Relaxed structures: R-3c GaF3(11-20) on P4/nbm BaAl2Te4(100)

3 cells of GaF3(11-20) on 2 of BaAl2Te4(100), with [1-100] along [010]; the film is strained by +2.1% and +1.9% in the plane and −0.8% along its normal. The learned potential PET-MAD placed the film on the substrate, for up to three pairs of terminations. DFT then relaxed up to 6 Å on each side of the interface, with the rest of the substrate held and the rest of the film rigid, and the same atoms of each slab alone.

The interface (20 Al, 10 Ba, 144 F, 48 Ga and 40 Te atoms), relaxed in r2SCAN+rVV10:
262
Lattice="0 8.5429 0 -13.4352 0 0 0 0 53.76" pbc="T T F"
Te -11.756 2.79 6.622
Te -5.039 2.79 6.622
Te -8.393 5.761 6.621
Te -1.676 5.761 6.621
Al -10.075 4.275 8.008
Al -6.718 4.273 7.982
Al -3.358 4.275 8.008
Al -0.001 4.273 7.982
Ba -6.72 0 8.231
Ba -0.002 0 8.231
Te -8.398 2.844 9.465
Te -1.681 2.844 9.465
Te -11.755 5.702 9.466
Te -5.037 5.702 9.466
Te -11.742 1.444 10.934
Te -5.024 1.444 10.934
Te -8.409 7.101 10.931
Te -1.692 7.101 10.931
Al -10.076 0 12.356
Al -6.718 0 12.356
Al -3.359 0 12.356
Al 0 0 12.356
Ba -6.718 4.271 12.356
Ba 0 4.271 12.356
Te -8.407 1.436 13.791
Te -1.69 1.436 13.791
Te -11.745 7.107 13.791
Te -5.028 7.107 13.791
Te -11.745 2.836 15.191
Te -5.028 2.836 15.191
Te -8.407 5.707 15.191
Te -1.69 5.707 15.191
Ba -6.718 0 16.627
Ba 0 0 16.627
Al -10.076 4.271 16.627
Al -6.718 4.271 16.627
Al -3.359 4.271 16.627
Al 0 4.271 16.627
Te -8.407 2.836 18.063
Te -1.69 2.836 18.063
Te -11.745 5.707 18.063
Te -5.028 5.707 18.063
Te -11.745 1.436 19.463
Te -5.028 1.436 19.463
Te -8.407 7.107 19.463
Te -1.69 7.107 19.463
Al -10.076 0 20.899
Al -6.718 0 20.899
Al -3.359 0 20.899
Al 0 0 20.899
Ba -6.718 4.271 20.899
Ba 0 4.271 20.899
Te -11.75 7.109 22.341
Te -8.394 1.383 22.376
Te -1.673 1.405 22.36
Te -5.03 7.117 22.35
Te -5.105 2.766 23.548
Te -11.741 2.793 23.725
Te -1.668 5.769 23.683
Te -8.38 5.766 23.82
Al -3.385 4.204 24.818
Al -10.005 4.173 25.135
Al -0.085 4.186 25.094
Al -6.618 4.293 25.07
Ba -13.257 8.488 25.437
Ba -6.307 8.407 25.562
Te -1.934 2.63 26.235
Te -8.201 2.693 26.42
Te -11.802 5.519 26.513
Te -4.84 5.419 26.605
F -11.492 0.416 27.27
F -4.618 1.328 27.33
F -7.537 6.838 27.296
F -0.607 7.445 27.685
F -9.642 5.086 28.348
F -5.479 7.87 28.349
F -0.919 4.877 28.398
F -0.511 1.967 28.549
F -10.181 2.24 28.476
Ga -13.173 6.296 28.834
Ga -6.585 6.351 28.777
Ga -1.765 3.259 28.903
Ga -8.846 3.595 28.909
Ga -4.296 0.667 28.976
Ga -11.182 0.758 29.001
F -7.298 4.74 29.287
F -3.133 2 29.492
F -12.061 7.732 29.5
F -3.096 7.968 29.636
F -3.144 4.491 29.667
F -7.693 2.285 29.781
F -7.637 7.47 29.84
F -12.124 5.076 29.863
F -12.04 1.942 30.08
F -5.282 6.056 30.135
F -9.795 0.322 30.166
F -5.492 0.881 30.349
F -0.89 6.617 30.314
F -0.954 3.371 30.63
F -9.812 3.691 30.57
F -5.415 3.437 30.701
F -0.955 0.675 30.817
F -9.904 6.316 30.792
Ga -4.245 4.851 31.181
Ga -6.599 2.09 31.317
Ga -8.781 7.725 31.31
Ga -2.037 7.751 31.268
Ga -11.016 4.89 31.376
Ga -13.29 2.101 31.451
F -3.155 6.301 31.724
F -7.702 0.647 31.857
F -12.138 3.504 32.054
F -3.239 0.391 32.165
F -7.659 3.332 32.229
F -3.197 3.659 32.222
F -12.143 6.16 32.233
F -7.672 6.508 32.233
F -12.184 0.782 32.268
F -5.411 5.176 32.699
F -5.448 1.838 32.808
F -0.981 7.522 32.821
F -9.912 7.983 32.79
F -0.967 2.183 32.948
F -9.903 4.753 32.904
F -9.902 2.061 33.121
F -0.956 4.893 33.132
F -5.443 7.766 33.137
Ga -11.029 0.633 33.731
Ga -4.311 0.632 33.732
Ga -8.79 3.48 33.732
Ga -2.072 3.48 33.731
Ga -13.268 6.327 33.732
Ga -6.55 6.328 33.731
F -3.19 2.056 34.348
F -7.668 4.903 34.348
F -12.146 7.751 34.348
F -12.143 1.887 34.613
F -7.675 2.22 34.611
F -3.186 4.735 34.613
F -12.154 5.068 34.611
F -7.665 7.582 34.613
F -3.197 7.916 34.611
F -9.896 0.47 35.244
F -5.438 0.798 35.246
F -0.94 3.318 35.244
F -9.917 3.646 35.246
F -5.418 6.165 35.244
F -0.96 6.494 35.246
F -0.956 0.635 35.511
F -5.434 3.483 35.511
F -9.912 6.33 35.511
Ga -13.268 2.056 36.127
Ga -6.55 2.056 36.127
Ga -11.029 4.904 36.127
Ga -4.311 4.903 36.127
Ga -8.79 7.751 36.127
Ga -2.072 7.752 36.127
F -7.668 0.632 36.744
F -12.146 3.479 36.744
F -3.19 6.327 36.744
F -3.186 0.463 37.009
F -12.154 0.797 37.007
F -7.665 3.311 37.009
F -3.197 3.644 37.007
F -12.143 6.159 37.009
F -7.675 6.492 37.007
F -5.418 1.894 37.64
F -0.96 2.222 37.642
F -9.896 4.742 37.64
F -5.438 5.07 37.642
F -0.94 7.589 37.64
F -9.917 7.917 37.642
F -9.912 2.059 37.907
F -0.956 4.907 37.907
F -5.434 7.754 37.907
Ga -11.029 0.633 38.523
Ga -4.311 0.632 38.523
Ga -8.79 3.48 38.523
Ga -2.072 3.48 38.523
Ga -13.268 6.327 38.523
Ga -6.55 6.328 38.523
F -3.19 2.056 39.14
F -7.668 4.903 39.14
F -12.146 7.751 39.14
F -12.143 1.887 39.405
F -7.675 2.22 39.403
F -3.186 4.735 39.405
F -12.154 5.068 39.403
F -7.665 7.582 39.405
F -3.197 7.916 39.403
F -9.896 0.47 40.036
F -5.438 0.798 40.037
F -0.94 3.318 40.036
F -9.917 3.646 40.037
F -5.418 6.165 40.036
F -0.96 6.494 40.037
F -0.956 0.635 40.302
F -5.434 3.483 40.302
F -9.912 6.33 40.302
Ga -13.268 2.056 40.919
Ga -6.55 2.056 40.919
Ga -11.029 4.904 40.919
Ga -4.311 4.903 40.919
Ga -8.79 7.751 40.919
Ga -2.072 7.752 40.919
F -7.668 0.631 41.521
F -12.146 3.478 41.521
F -3.189 6.326 41.521
F -3.205 0.446 41.81
F -12.134 0.818 41.809
F -7.684 3.293 41.81
F -3.177 3.665 41.809
F -12.162 6.141 41.81
F -7.656 6.513 41.809
F -5.458 1.874 42.449
F -0.923 2.241 42.45
F -9.937 4.721 42.449
F -5.401 5.089 42.45
F -0.98 7.569 42.449
F -9.88 7.936 42.45
F -9.907 2.057 42.78
F -0.95 4.905 42.78
F -5.428 7.752 42.78
Ga -11.009 0.61 43.332
Ga -4.329 0.66 43.332
Ga -8.808 3.507 43.332
Ga -2.053 3.458 43.332
Ga -6.531 6.305 43.332
Ga -13.286 6.355 43.332
F -3.193 2.06 43.902
F -7.671 4.908 43.902
F -12.15 7.755 43.902
F -12.092 1.854 44.208
F -7.723 2.267 44.218
F -3.135 4.702 44.208
F -12.202 5.115 44.218
F -7.614 7.55 44.208
F -3.245 7.963 44.218
F -9.98 0.395 44.936
F -0.958 0.64 44.912
F -5.359 0.875 44.937
F -1.023 3.243 44.936
F -5.436 3.488 44.912
F -9.838 3.723 44.937
F -5.502 6.09 44.936
F -9.915 6.336 44.912
F -0.881 6.571 44.937
Ga -13.255 2.011 45.665
Ga -6.561 2.105 45.672
Ga -4.298 4.859 45.665
Ga -11.039 4.952 45.672
Ga -8.776 7.706 45.665
Ga -2.082 7.8 45.672
F -7.669 0.636 46.202
F -12.148 3.483 46.202
F -3.191 6.331 46.202
F -2.378 0.182 47.099
F -12.908 1.067 47.071
F -6.857 3.03 47.099
F -3.951 3.914 47.071
F -11.335 5.877 47.099
F -8.429 6.762 47.071

The strained slab of R-3c GaF3(11-20) alone (144 F and 48 Ga atoms), relaxed in r2SCAN+rVV10:
192
Lattice="0 8.5429 0 -13.4352 0 0 0 0 33.6" pbc="T T F"
F -4.628 1.608 7.042
F -1.743 2.499 7.063
F -9.128 4.471 7.054
F -6.224 5.355 7.062
F -0.159 7.3 7.052
F -10.695 8.202 7.062
F -9.922 2.068 7.943
F -0.96 4.905 7.943
F -5.441 7.761 7.931
Ga -11.028 0.599 8.466
Ga -4.329 0.68 8.461
Ga -2.073 3.442 8.466
Ga -8.806 3.532 8.461
Ga -6.548 6.298 8.467
Ga -13.281 6.37 8.466
F -12.238 1.828 9.194
F -3.209 2.066 9.221
F -7.59 2.307 9.187
F -3.289 4.664 9.195
F -7.676 4.914 9.21
F -12.072 5.142 9.196
F -7.763 7.526 9.189
F -12.159 7.76 9.21
F -3.12 8 9.194
F -9.867 0.444 9.924
F -5.49 0.842 9.916
F -0.911 3.289 9.923
F -9.966 3.686 9.921
F -5.39 6.137 9.925
F -1.004 6.539 9.925
F -0.957 0.635 10.23
F -5.44 3.488 10.231
F -9.922 6.34 10.229
Ga -13.262 2.041 10.797
Ga -6.573 2.085 10.795
Ga -11.05 4.934 10.797
Ga -4.305 4.89 10.798
Ga -8.784 7.738 10.796
Ga -2.096 7.779 10.798
F -7.673 0.636 11.345
F -12.155 3.486 11.343
F -3.204 6.337 11.351
F -3.226 0.445 11.685
F -12.137 0.83 11.689
F -7.702 3.295 11.686
F -3.174 3.679 11.686
F -12.178 6.143 11.688
F -7.654 6.528 11.687
F -5.453 1.871 12.32
F -0.947 2.248 12.323
F -9.928 4.725 12.322
F -5.421 5.097 12.327
F -0.978 7.566 12.323
F -9.902 7.946 12.322
F -9.919 2.063 12.618
F -0.963 4.911 12.613
F -5.438 7.757 12.614
Ga -11.037 0.638 13.209
Ga -4.32 0.637 13.21
Ga -8.798 3.485 13.21
Ga -2.08 3.486 13.209
Ga -13.276 6.333 13.21
Ga -6.558 6.333 13.209
F -3.198 2.061 13.826
F -7.676 4.909 13.826
F -12.154 7.756 13.826
F -12.151 1.893 14.091
F -7.683 2.226 14.089
F -3.194 4.74 14.091
F -12.162 5.074 14.089
F -7.673 7.588 14.091
F -3.205 7.921 14.089
F -9.904 0.476 14.722
F -5.446 0.804 14.723
F -0.948 3.323 14.722
F -9.925 3.651 14.723
F -5.426 6.171 14.722
F -0.968 6.499 14.723
F -0.964 0.641 14.989
F -5.442 3.488 14.989
F -9.921 6.336 14.989
Ga -13.276 2.061 15.605
Ga -6.558 2.062 15.605
Ga -11.037 4.91 15.605
Ga -4.32 4.909 15.605
Ga -8.798 7.756 15.605
Ga -2.08 7.757 15.605
F -7.676 0.637 16.222
F -12.154 3.485 16.222
F -3.198 6.333 16.222
F -3.194 0.469 16.487
F -12.162 0.802 16.485
F -7.673 3.317 16.487
F -3.205 3.65 16.485
F -12.151 6.164 16.487
F -7.683 6.497 16.485
F -5.426 1.899 17.118
F -0.968 2.228 17.119
F -9.904 4.747 17.118
F -5.446 5.075 17.119
F -0.948 7.595 17.118
F -9.925 7.923 17.119
F -9.921 2.064 17.384
F -0.964 4.912 17.384
F -5.442 7.76 17.384
Ga -11.037 0.638 18.001
Ga -4.32 0.637 18.001
Ga -8.798 3.485 18.001
Ga -2.08 3.486 18.001
Ga -13.276 6.333 18.001
Ga -6.558 6.333 18.001
F -3.198 2.061 18.618
F -7.676 4.909 18.618
F -12.154 7.756 18.618
F -12.151 1.893 18.883
F -7.683 2.226 18.881
F -3.194 4.74 18.883
F -12.162 5.074 18.881
F -7.673 7.588 18.883
F -3.205 7.921 18.881
F -9.904 0.476 19.514
F -5.446 0.804 19.515
F -0.948 3.323 19.514
F -9.925 3.651 19.515
F -5.426 6.171 19.514
F -0.968 6.499 19.515
F -0.964 0.641 19.78
F -5.442 3.488 19.78
F -9.921 6.336 19.78
Ga -13.276 2.061 20.397
Ga -6.558 2.062 20.397
Ga -11.037 4.91 20.397
Ga -4.32 4.909 20.397
Ga -8.798 7.756 20.397
Ga -2.08 7.757 20.397
F -7.676 0.636 20.999
F -12.154 3.484 20.999
F -3.197 6.332 20.999
F -3.213 0.451 21.288
F -12.142 0.823 21.287
F -7.692 3.299 21.288
F -3.185 3.671 21.287
F -12.17 6.146 21.288
F -7.664 6.518 21.287
F -5.466 1.879 21.927
F -0.931 2.247 21.928
F -9.945 4.727 21.927
F -5.41 5.094 21.928
F -0.988 7.575 21.927
F -9.888 7.942 21.928
F -9.915 2.062 22.258
F -0.958 4.91 22.258
F -5.436 7.758 22.258
Ga -11.017 0.616 22.81
Ga -4.337 0.665 22.81
Ga -8.816 3.513 22.81
Ga -2.061 3.463 22.81
Ga -6.539 6.311 22.81
Ga -13.294 6.36 22.81
F -3.201 2.066 23.38
F -7.679 4.913 23.38
F -12.158 7.761 23.38
F -12.1 1.86 23.686
F -7.732 2.273 23.696
F -3.144 4.708 23.686
F -12.21 5.12 23.696
F -7.622 7.555 23.686
F -3.253 7.968 23.696
F -9.988 0.401 24.414
F -0.966 0.646 24.39
F -5.367 0.881 24.415
F -1.031 3.248 24.414
F -5.444 3.493 24.39
F -9.846 3.728 24.415
F -5.51 6.096 24.414
F -9.923 6.341 24.39
F -0.889 6.576 24.415
Ga -13.263 2.017 25.143
Ga -6.569 2.11 25.149
Ga -4.306 4.864 25.143
Ga -11.047 4.958 25.149
Ga -8.784 7.712 25.143
Ga -2.09 7.806 25.149
F -7.677 0.641 25.68
F -12.156 3.489 25.68
F -3.199 6.337 25.68
F -12.916 1.072 26.548
F -3.959 3.92 26.548
F -8.438 6.768 26.548
F -2.386 0.187 26.577
F -6.865 3.035 26.577
F -11.343 5.883 26.577
